Relaxed point defects in HfZr3O8 (I-42m)

Each is one defect in a periodic cell, named by the atoms that it adds and removes. Nearby atoms may have rearranged, and its site needn't be the most stable one. Unless it was free, the lattice is the bulk crystal's, which may come from another functional.

One Zr vacancy (Hf8O64Zr23), relaxed in r2SCAN:
95
Lattice="-10.1689 0 0 0 -10.1689 0 15.2533 15.2533 10.4438" pbc="T T T"
Hf -5.059 -10.1 0.02
Zr -7.68 -2.548 0.019
Zr -2.586 -2.472 0.011
Zr -7.671 -7.679 0.07
Zr -2.509 -7.606 0.086
O -8.725 0.92 0.906
O -6.55 -6.19 1.03
O -3.827 -3.869 1.012
O -1.186 -1.285 1.038
O -6.355 -1.183 0.971
O -1.403 -6.222 1.106
O 1.254 -4.068 1.118
O -3.816 1.277 1.112
O -1.32 1.208 1.339
O -3.962 -6.365 1.496
O -1.333 -3.754 1.466
O -6.381 -3.683 1.608
O 1.416 -1.533 1.641
O -3.73 -1.277 1.638
O -6.317 1.356 1.558
O 1.442 -6.756 1.898
Zr -2.678 -5.051 2.442
Zr -0.025 -2.619 2.509
Zr 2.501 0.034 2.513
Zr -5.097 -2.473 2.628
Zr -2.387 0.083 2.563
Zr 2.626 -5.047 2.698
Zr -5.034 2.462 2.669
O 0.602 2.609 2.711
O 1.461 1.744 3.455
O -3.85 -3.817 3.628
O 3.812 -1.223 3.638
O 4.167 3.967 3.63
O 1.271 -3.596 3.739
O -1.263 -1.431 3.668
O -3.836 1.189 3.724
O -1.292 -4.156 4.057
O -3.359 3.82 4.059
O 3.794 -3.747 4.218
O 1.345 -0.896 4.18
O -1.367 1.135 4.189
O 3.792 1.306 4.204
O 6.316 -1.382 4.339
O 1.687 4.181 4.384
Hf -2.463 -2.695 5.059
Hf 2.489 -2.382 5.079
Zr 5.143 5.118 5.218
Zr -0.169 -0.061 5.324
Zr 5.077 -0.028 5.265
Hf 7.609 2.402 5.271
Hf 2.543 2.543 5.27
Zr 0.186 5.15 5.316
O -1.044 3.6 5.893
O 1.156 1.343 6.161
O 6.231 1.35 6.327
O 3.891 3.79 6.252
O 6.5 6.394 6.254
O 1.432 6.477 6.334
O 8.773 8.749 6.284
O 3.716 8.883 6.29
O 6.411 3.84 6.74
O 8.809 1.176 6.831
O 3.7 1.305 6.806
O 9.048 6.19 6.777
O 4.028 6.261 6.755
O 1.132 8.961 6.779
O 1.302 3.869 6.887
O 6.179 9.069 6.949
Zr 5.05 2.599 7.827
Zr 10.138 2.555 7.786
Zr 2.608 5.197 7.771
Zr 5.027 7.694 7.849
Zr 2.467 10.182 7.82
Zr 7.562 5.159 7.853
Zr 10.165 7.599 7.877
Zr 7.555 10.16 7.974
O 8.707 3.685 8.697
O 11.311 11.364 8.822
O 3.701 3.871 8.895
O 11.388 6.259 8.918
O 6.298 6.401 8.861
O 8.841 8.828 8.904
O 3.768 8.976 8.916
O 6.251 11.444 8.944
O 3.766 6.456 9.278
O 6.227 3.802 9.412
O 8.854 6.288 9.396
O 11.376 8.826 9.387
O 3.72 11.505 9.358
O 11.226 3.691 9.488
O 8.796 11.363 9.458
O 6.273 8.894 9.605
Hf 15.138 5.183 10.373
Hf 10.111 10.117 10.417
Hf 15.092 10.234 10.406
